Relaxed surfaces of Pt6Cu4Ir5 (P-3m1)

Miller indices refer to the conventional cell with roughly a = 2.7 Å, c = 32.7 Å. A slab's termination, or an adsorbate's site, needn't be the most stable one. Unless it was free, the lattice is the bulk crystal's, which may come from another functional.

A (0001) slab (4 Cu, 5 Ir and 6 Pt atoms), relaxed in r2SCAN:
15
Lattice="2.7225 0 0 -1.3613 2.3578 0 0 0 44.6991" pbc="T T F"
Pt 0 1.572 7.157
Cu 0 0 9.257
Pt 1.361 0.786 11.385
Cu 0 1.572 13.508
Pt 0 0 15.631
Ir 1.361 0.786 17.949
Ir 0 1.572 20.13
Ir 0 0 22.35
Ir 1.361 0.786 24.569
Ir 0 1.572 26.75
Pt 0 0 29.068
Cu 1.361 0.786 31.191
Pt 0 1.572 33.314
Cu 0 0 35.442
Pt 1.361 0.786 37.542

A (0001) slab with H added as an adsorbate (28 Cu, 1 H, 35 Ir and 42 Pt atoms), relaxed in r2SCAN with the first 56 atoms held:
106
Lattice="-1.3613 7.0734 0 -6.8063 2.3578 0 0 0 44.6991" pbc="T T F"
Pt -2.723 1.572 5.907
Pt -6.806 3.93 5.907
Pt -4.084 3.93 5.907
Pt -1.361 3.93 5.907
Pt -5.445 6.287 5.907
Pt -2.723 6.287 5.907
Pt -6.806 8.645 5.907
Cu 0 0 8.007
Cu -4.084 2.358 8.007
Cu -1.361 2.358 8.007
Cu -5.445 4.716 8.007
Cu -2.723 4.716 8.007
Cu -6.806 7.073 8.007
Cu -4.084 7.073 8.007
Pt -1.361 0.786 10.135
Pt -5.445 3.144 10.135
Pt -2.723 3.144 10.135
Pt -6.806 5.501 10.135
Pt -4.084 5.501 10.135
Pt -1.361 5.501 10.135
Pt -5.445 7.859 10.135
Cu -2.723 1.572 12.258
Cu -6.806 3.93 12.258
Cu -4.084 3.93 12.258
Cu -1.361 3.93 12.258
Cu -5.445 6.287 12.258
Cu -2.723 6.287 12.258
Cu -6.806 8.645 12.258
Pt 0 0 14.381
Pt -4.084 2.358 14.381
Pt -1.361 2.358 14.381
Pt -5.445 4.716 14.381
Pt -2.723 4.716 14.381
Pt -6.806 7.073 14.381
Pt -4.084 7.073 14.381
Ir -1.361 0.786 16.699
Ir -5.445 3.144 16.699
Ir -2.723 3.144 16.699
Ir -6.806 5.501 16.699
Ir -4.084 5.501 16.699
Ir -1.361 5.501 16.699
Ir -5.445 7.859 16.699
Ir -2.723 1.572 18.88
Ir -6.806 3.93 18.88
Ir -4.084 3.93 18.88
Ir -1.361 3.93 18.88
Ir -5.445 6.287 18.88
Ir -2.723 6.287 18.88
Ir -6.806 8.645 18.88
Ir 0 0 21.1
Ir -4.084 2.358 21.1
Ir -1.361 2.358 21.1
Ir -5.445 4.716 21.1
Ir -2.723 4.716 21.1
Ir -6.806 7.073 21.1
Ir -4.084 7.073 21.1
Ir -1.361 0.786 23.319
Ir -5.445 3.144 23.319
Ir -2.723 3.144 23.319
Ir -6.806 5.502 23.319
Ir -4.084 5.501 23.319
Ir -1.361 5.501 23.319
Ir -5.445 7.859 23.319
Ir -2.723 1.572 25.5
Ir -6.806 3.93 25.5
Ir -4.084 3.93 25.5
Ir -1.361 3.929 25.499
Ir -5.445 6.288 25.5
Ir -2.723 6.287 25.499
Ir -6.806 8.645 25.499
Pt 0 0 27.82
Pt -4.084 2.358 27.82
Pt -1.361 2.358 27.82
Pt -5.445 4.716 27.819
Pt -2.722 4.715 27.82
Pt -6.806 7.074 27.82
Pt -4.083 7.073 27.82
Cu -1.364 0.789 29.941
Cu -5.447 3.144 29.94
Cu -2.724 3.14 29.941
Cu -6.805 5.503 29.94
Cu -4.083 5.5 29.94
Cu -1.361 5.501 29.941
Cu -5.441 7.86 29.941
Pt -2.723 1.572 32.077
Pt -6.808 3.93 32.064
Pt -4.084 3.928 32.064
Pt -1.362 3.928 32.064
Pt -5.444 6.289 32.064
Pt -2.723 6.289 32.064
Pt -6.804 8.645 32.064
Cu -6.8 2.36 34.184
Cu -4.078 2.355 34.21
Cu -1.367 2.354 34.21
Cu -5.445 4.716 34.181
Cu -2.727 4.72 34.184
Cu -6.808 7.067 34.184
Cu -4.084 7.08 34.21
Pt -1.324 0.766 36.32
Pt -5.462 3.154 36.277
Pt -2.723 3.186 36.32
Pt -6.789 5.511 36.277
Pt -4.085 5.482 36.277
Pt -1.361 5.501 36.264
Pt -5.481 7.838 36.32
H -2.723 1.572 37.17

A (0001) slab with H added as an adsorbate (28 Cu, 1 H, 35 Ir and 42 Pt atoms), relaxed in r2SCAN with the first 56 atoms held:
106
Lattice="-1.3613 7.0734 0 -6.8063 2.3578 0 0 0 44.6991" pbc="T T F"
Pt -2.723 1.572 5.907
Pt -6.806 3.93 5.907
Pt -4.084 3.93 5.907
Pt -1.361 3.93 5.907
Pt -5.445 6.287 5.907
Pt -2.723 6.287 5.907
Pt -6.806 8.645 5.907
Cu 0 0 8.007
Cu -4.084 2.358 8.007
Cu -1.361 2.358 8.007
Cu -5.445 4.716 8.007
Cu -2.723 4.716 8.007
Cu -6.806 7.073 8.007
Cu -4.084 7.073 8.007
Pt -1.361 0.786 10.135
Pt -5.445 3.144 10.135
Pt -2.723 3.144 10.135
Pt -6.806 5.501 10.135
Pt -4.084 5.501 10.135
Pt -1.361 5.501 10.135
Pt -5.445 7.859 10.135
Cu -2.723 1.572 12.258
Cu -6.806 3.93 12.258
Cu -4.084 3.93 12.258
Cu -1.361 3.93 12.258
Cu -5.445 6.287 12.258
Cu -2.723 6.287 12.258
Cu -6.806 8.645 12.258
Pt 0 0 14.381
Pt -4.084 2.358 14.381
Pt -1.361 2.358 14.381
Pt -5.445 4.716 14.381
Pt -2.723 4.716 14.381
Pt -6.806 7.073 14.381
Pt -4.084 7.073 14.381
Ir -1.361 0.786 16.699
Ir -5.445 3.144 16.699
Ir -2.723 3.144 16.699
Ir -6.806 5.501 16.699
Ir -4.084 5.501 16.699
Ir -1.361 5.501 16.699
Ir -5.445 7.859 16.699
Ir -2.723 1.572 18.88
Ir -6.806 3.93 18.88
Ir -4.084 3.93 18.88
Ir -1.361 3.93 18.88
Ir -5.445 6.287 18.88
Ir -2.723 6.287 18.88
Ir -6.806 8.645 18.88
Ir 0 0 21.1
Ir -4.084 2.358 21.1
Ir -1.361 2.358 21.1
Ir -5.445 4.716 21.1
Ir -2.723 4.716 21.1
Ir -6.806 7.073 21.1
Ir -4.084 7.073 21.1
Ir -1.361 0.786 23.318
Ir -5.445 3.144 23.318
Ir -2.723 3.144 23.317
Ir -6.806 5.501 23.318
Ir -4.084 5.502 23.318
Ir -1.361 5.501 23.318
Ir -5.445 7.859 23.318
Ir -2.723 1.572 25.497
Ir -6.806 3.929 25.497
Ir -4.084 3.93 25.497
Ir -1.361 3.93 25.497
Ir -5.445 6.287 25.497
Ir -2.722 6.288 25.497
Ir -6.807 8.645 25.497
Pt 0 0 27.813
Pt -4.084 2.358 27.813
Pt -1.361 2.357 27.813
Pt -5.445 4.716 27.814
Pt -2.722 4.716 27.813
Pt -6.806 7.073 27.814
Pt -4.084 7.073 27.814
Cu -1.36 0.785 29.935
Cu -5.447 3.143 29.935
Cu -2.723 3.144 29.932
Cu -6.808 5.497 29.933
Cu -4.079 5.503 29.933
Cu -1.361 5.503 29.935
Cu -5.448 7.863 29.933
Pt -2.722 1.572 32.056
Pt -6.806 3.928 32.065
Pt -4.084 3.929 32.056
Pt -1.361 3.93 32.056
Pt -5.445 6.287 32.052
Pt -2.721 6.288 32.065
Pt -6.808 8.646 32.065
Cu 0 0 34.22
Cu -4.087 2.357 34.184
Cu -1.359 2.355 34.184
Cu -5.448 4.712 34.18
Cu -2.722 4.719 34.184
Cu -6.808 7.077 34.18
Cu -4.079 7.073 34.18
Pt -1.397 0.804 36.321
Pt -2.723 3.144 36.266
Pt -5.412 3.166 36.321
Pt -6.806 5.52 36.266
Pt -4.1 5.493 36.266
Pt -1.359 5.462 36.321
Pt -5.429 7.85 36.266
H 0 0 37.183

A (0001) slab with H added as an adsorbate (28 Cu, 1 H, 35 Ir and 42 Pt atoms), relaxed in r2SCAN with the first 56 atoms held:
106
Lattice="-1.3613 7.0734 0 -6.8063 2.3578 0 0 0 44.6991" pbc="T T F"
Pt -2.723 1.572 5.907
Pt -6.806 3.93 5.907
Pt -4.084 3.93 5.907
Pt -1.361 3.93 5.907
Pt -5.445 6.287 5.907
Pt -2.723 6.287 5.907
Pt -6.806 8.645 5.907
Cu 0 0 8.007
Cu -4.084 2.358 8.007
Cu -1.361 2.358 8.007
Cu -5.445 4.716 8.007
Cu -2.723 4.716 8.007
Cu -6.806 7.073 8.007
Cu -4.084 7.073 8.007
Pt -1.361 0.786 10.135
Pt -5.445 3.144 10.135
Pt -2.723 3.144 10.135
Pt -6.806 5.501 10.135
Pt -4.084 5.501 10.135
Pt -1.361 5.501 10.135
Pt -5.445 7.859 10.135
Cu -2.723 1.572 12.258
Cu -6.806 3.93 12.258
Cu -4.084 3.93 12.258
Cu -1.361 3.93 12.258
Cu -5.445 6.287 12.258
Cu -2.723 6.287 12.258
Cu -6.806 8.645 12.258
Pt 0 0 14.381
Pt -4.084 2.358 14.381
Pt -1.361 2.358 14.381
Pt -5.445 4.716 14.381
Pt -2.723 4.716 14.381
Pt -6.806 7.073 14.381
Pt -4.084 7.073 14.381
Ir -1.361 0.786 16.699
Ir -5.445 3.144 16.699
Ir -2.723 3.144 16.699
Ir -6.806 5.501 16.699
Ir -4.084 5.501 16.699
Ir -1.361 5.501 16.699
Ir -5.445 7.859 16.699
Ir -2.723 1.572 18.88
Ir -6.806 3.93 18.88
Ir -4.084 3.93 18.88
Ir -1.361 3.93 18.88
Ir -5.445 6.287 18.88
Ir -2.723 6.287 18.88
Ir -6.806 8.645 18.88
Ir 0 0 21.1
Ir -4.084 2.358 21.1
Ir -1.361 2.358 21.1
Ir -5.445 4.716 21.1
Ir -2.723 4.716 21.1
Ir -6.806 7.073 21.1
Ir -4.084 7.073 21.1
Ir -1.361 0.786 23.317
Ir -5.445 3.144 23.315
Ir -2.722 3.144 23.316
Ir -6.807 5.501 23.316
Ir -4.084 5.501 23.317
Ir -1.361 5.501 23.316
Ir -5.445 7.859 23.317
Ir -2.723 1.572 25.494
Ir -6.806 3.93 25.494
Ir -4.083 3.929 25.494
Ir -1.361 3.93 25.495
Ir -5.445 6.287 25.494
Ir -2.722 6.288 25.494
Ir -6.807 8.645 25.494
Pt -6.806 2.357 27.806
Pt -4.084 2.359 27.806
Pt -1.362 2.358 27.809
Pt -5.446 4.715 27.806
Pt -2.722 4.717 27.809
Pt -6.806 7.072 27.809
Pt -4.084 7.073 27.814
Cu -1.354 0.788 29.925
Cu -5.445 3.144 29.929
Cu -2.728 3.147 29.925
Cu -6.806 5.496 29.925
Cu -4.085 5.494 29.925
Cu -1.356 5.504 29.925
Cu -5.451 7.864 29.925
Pt -2.723 1.572 32.045
Pt -1.361 3.93 32.044
Pt -5.445 6.287 32.045
Pt -2.722 6.288 32.045
Pt -6.806 3.929 32.059
Pt -4.084 3.93 32.059
Pt -6.806 8.645 32.059
Cu -6.791 2.365 34.185
Cu -4.098 2.367 34.185
Cu -1.365 2.358 34.171
Cu -5.446 4.698 34.185
Cu -2.72 4.719 34.171
Cu -6.805 7.07 34.171
Cu -4.084 7.073 34.166
Pt -1.366 0.778 36.256
Pt -2.717 3.149 36.258
Pt -6.814 5.503 36.258
Pt -4.088 5.51 36.256
Pt -1.359 5.494 36.258
Pt -5.436 7.859 36.256
Pt -5.445 3.144 36.394
H -5.445 3.144 37.936

A (0001) slab with O2H added as an adsorbate (28 Cu, 1 H, 35 Ir, 2 O and 42 Pt atoms), relaxed in r2SCAN with the first 56 atoms held:
108
Lattice="-1.3613 7.0734 0 -6.8063 2.3578 0 0 0 44.6991" pbc="T T F"
Pt -2.723 1.572 5.907
Pt -6.806 3.93 5.907
Pt -4.084 3.93 5.907
Pt -1.361 3.93 5.907
Pt -5.445 6.287 5.907
Pt -2.723 6.287 5.907
Pt -6.806 8.645 5.907
Cu 0 0 8.007
Cu -4.084 2.358 8.007
Cu -1.361 2.358 8.007
Cu -5.445 4.716 8.007
Cu -2.723 4.716 8.007
Cu -6.806 7.073 8.007
Cu -4.084 7.073 8.007
Pt -1.361 0.786 10.135
Pt -5.445 3.144 10.135
Pt -2.723 3.144 10.135
Pt -6.806 5.501 10.135
Pt -4.084 5.501 10.135
Pt -1.361 5.501 10.135
Pt -5.445 7.859 10.135
Cu -2.723 1.572 12.258
Cu -6.806 3.93 12.258
Cu -4.084 3.93 12.258
Cu -1.361 3.93 12.258
Cu -5.445 6.287 12.258
Cu -2.723 6.287 12.258
Cu -6.806 8.645 12.258
Pt 0 0 14.381
Pt -4.084 2.358 14.381
Pt -1.361 2.358 14.381
Pt -5.445 4.716 14.381
Pt -2.723 4.716 14.381
Pt -6.806 7.073 14.381
Pt -4.084 7.073 14.381
Ir -1.361 0.786 16.699
Ir -5.445 3.144 16.699
Ir -2.723 3.144 16.699
Ir -6.806 5.501 16.699
Ir -4.084 5.501 16.699
Ir -1.361 5.501 16.699
Ir -5.445 7.859 16.699
Ir -2.723 1.572 18.88
Ir -6.806 3.93 18.88
Ir -4.084 3.93 18.88
Ir -1.361 3.93 18.88
Ir -5.445 6.287 18.88
Ir -2.723 6.287 18.88
Ir -6.806 8.645 18.88
Ir 0 0 21.1
Ir -4.084 2.358 21.1
Ir -1.361 2.358 21.1
Ir -5.445 4.716 21.1
Ir -2.723 4.716 21.1
Ir -6.806 7.073 21.1
Ir -4.084 7.073 21.1
Ir -1.361 0.786 23.318
Ir -5.445 3.144 23.316
Ir -2.722 3.144 23.317
Ir -6.807 5.501 23.317
Ir -4.084 5.501 23.318
Ir -1.361 5.501 23.317
Ir -5.445 7.859 23.318
Ir -2.723 1.571 25.496
Ir -6.806 3.93 25.495
Ir -4.083 3.929 25.495
Ir -1.361 3.929 25.497
Ir -5.445 6.287 25.496
Ir -2.723 6.288 25.496
Ir -6.806 8.645 25.495
Pt 0 0 27.811
Pt -4.084 2.358 27.811
Pt -1.362 2.358 27.812
Pt -5.446 4.715 27.81
Pt -2.722 4.716 27.814
Pt -6.806 7.072 27.813
Pt -4.084 7.073 27.818
Cu -1.359 0.789 29.933
Cu -5.446 3.143 29.932
Cu -2.725 3.142 29.932
Cu -6.806 5.497 29.932
Cu -4.084 5.498 29.933
Cu -1.358 5.504 29.932
Cu -5.449 7.861 29.933
Pt -2.729 1.572 32.062
Pt -6.807 3.929 32.064
Pt -4.083 3.93 32.06
Pt -1.362 3.93 32.054
Pt -5.445 6.282 32.06
Pt -2.719 6.292 32.059
Pt -6.806 8.646 32.063
Cu -6.767 2.378 34.208
Cu -4.122 2.381 34.207
Cu -1.367 2.352 34.171
Cu -5.445 4.674 34.198
Cu -2.727 4.725 34.176
Cu -6.801 7.079 34.174
Cu -4.084 7.064 34.172
Pt -1.368 0.778 36.256
Pt -2.703 3.152 36.253
Pt -6.821 5.512 36.254
Pt -4.086 5.511 36.265
Pt -1.355 5.493 36.262
Pt -5.427 7.854 36.261
Pt -5.439 3.146 36.41
O -5.378 3.166 38.41
O -4.833 4.355 38.921
H -5.615 4.929 39.002
